Relaxed structures from a DFT study of the aqueous oxidation of the Ge-Ge bond of GeH(GeH3)2-GeH3 (a cluster model of germanium) by peracetic acid; 3 further explicit waters, one-step oxidation

They can include metastable forms and fragments. Learned potentials proposed many of the starting structures.

The reactants' complex (2 C, 4 Ge, 20 H and 6 O atoms, singlet), relaxed in B3LYP-D4 in a continuum of water:
32
pbc="F F F"
Ge -1.231 2.57 -1.688
Ge 0.506 1.328 -0.514
Ge 2.661 1.603 -1.615
Ge 0.619 2.117 1.789
O -1.209 -2.1 1.936
O 0.101 -1.564 2.137
C 1.018 -2.073 1.287
C 2.375 -1.508 1.572
O 0.755 -2.875 0.413
O -2.859 -0.856 -1.557
O -1.538 -3.215 -1.168
O -2.648 -0.119 1.04
H -2.496 2.713 -0.814
H -0.741 3.987 -2.054
H -1.639 1.851 -2.994
H 0.127 -0.166 -0.544
H 3.766 0.813 -0.88
H 3.069 3.091 -1.633
H 2.61 1.105 -3.076
H -0.682 1.787 2.553
H 0.791 3.651 1.795
H 1.802 1.503 2.564
H -1.724 -1.291 1.597
H 2.411 -0.985 2.534
H 2.619 -0.799 0.765
H 3.109 -2.326 1.546
H -2.371 -0.307 -2.189
H -2.343 -1.699 -1.491
H -0.788 -3.089 -0.547
H -1.142 -3.607 -1.961
H -2.72 -0.281 0.063
H -2.208 0.74 1.132

The products' complex (2 C, 4 Ge, 20 H and 6 O atoms, singlet), relaxed in B3LYP-D4 in a continuum of water:
32
pbc="F F F"
Ge 1.16 0.666 2.48
Ge 0.954 -0.812 0.546
Ge 2.472 -2.727 0.54
Ge 2.994 0.899 -1.334
O 1.345 0.217 -0.943
O -3.124 -0.037 -0.104
C -2.81 0.496 0.96
C -3.37 0.073 2.287
O -1.935 1.477 1.047
O -2.274 0.512 -2.722
O -0.65 2.089 -1.112
O 0.084 -0.911 -3.1
H 0.082 0.333 3.529
H 2.547 0.499 3.134
H 1 2.132 2.033
H -0.501 -1.234 0.261
H 2.397 -3.478 -0.805
H 2.082 -3.694 1.676
H 3.921 -2.256 0.767
H 2.714 1.993 -2.371
H 3.579 1.45 -0.024
H 3.838 -0.254 -1.899
H -1.508 -0.086 -2.89
H -4.192 -0.64 2.153
H -2.564 -0.398 2.873
H -3.713 0.953 2.851
H -2.602 0.258 -1.832
H -1.209 1.703 -1.826
H 0.123 1.472 -1.064
H -1.478 1.701 0.157
H 0.06 -1.865 -2.932
H 0.582 -0.53 -2.334

A reactant or product on its own (4 Ge, 10 H and 1 O atoms, singlet), relaxed in B3LYP-D4 in a continuum of water:
15
pbc="F F F"
Ge 2.117 -1.298 -0.076
O 0.4 -1.646 0.378
Ge -0.983 -0.45 0.334
Ge -1.294 0.287 -1.977
Ge -0.484 1.377 1.88
H 2.143 -0.809 -1.536
H 2.661 -0.219 0.88
H 2.843 -2.641 0.097
H -2.176 -1.302 0.825
H -2.659 0.991 -2.128
H -0.188 1.281 -2.384
H -1.249 -0.917 -2.941
H -0.03 0.827 3.248
H 0.638 2.271 1.314
H -1.74 2.249 2.088
